Ti3Ta6MoW2 (Immm)

This crystal was derived from TiTa2Mo (Immm; itself a constructed crystal) by replacing 66.7% of the Mo by W in an ordered pattern.

r2SCAN: meta-GGA DFT, gave the structure
PBEsol: plane-wave DFT, relaxed for itself
PET-OMAD-S: machine-learned potential, relaxed for itself

Computing times, on virtual CPUs of a shared Intel Xeon server
Method | k-points | One run
r2SCAN | 7×7×7 | 3.5 min on 2 CPUs
PBEsol | 7×7×7 | 2.2 min on 2 CPUs
PET-OMAD-S | n/a | under 1 s on 1 CPU
One run is the wall time to compute the 12-atom cell from scratch, at fixed geometry with those k-points, plus any analysis of its bands, orbitals and charges, which differs between methods.

The density of states is a broadened average over interpolated bands, and can be 20% or more from the value at the Fermi level itself. The k-mesh alone can make changes of about 3% in the density of states, so its trend here is hardly resolved.

The crystal is orthorhombic (Immm). Its primitive cell in extended XYZ format, in Å:
12
Lattice="0 4.6234 0 4.879 -2.3117 4.5634 4.879 2.3117 -4.5634" pbc="T T T"
Ti 0.002 0 0
Ti 3.253 0 0
Ti 6.503 0 0
Mo 8.132 2.312 0
W 1.635 2.312 0
W 4.87 2.312 0
Ta 4.875 0 2.397
Ta 3.253 2.312 -2.168
Ta 6.51 2.312 -2.166
Ta 3.253 2.312 2.168
Ta 6.51 2.312 2.166
Ta 4.875 4.623 -2.397

Property | r2SCAN | PBEsol | PET-OMAD-S
Formation energy (eV/atom) | −0.026 | −0.030 | −0.026
Volume per atom (Å³) | 17.16 | 16.76 | 16.77
Bulk modulus (GPa) | n/a | 196 | 168
Density of states within 0.4 eV of E_F (states/eV per atom) | 1.10 | 1.16 | n/a
Shear modulus (GPa) | n/a | 75 | 42
Debye temperature from elasticity (K) | n/a | 303 | 227

It has no band gap in r2SCAN, and the states at the Fermi level are mainly Ta d and Ti d.

At 0 K, r2SCAN finds no imaginary vibration at the zone centre.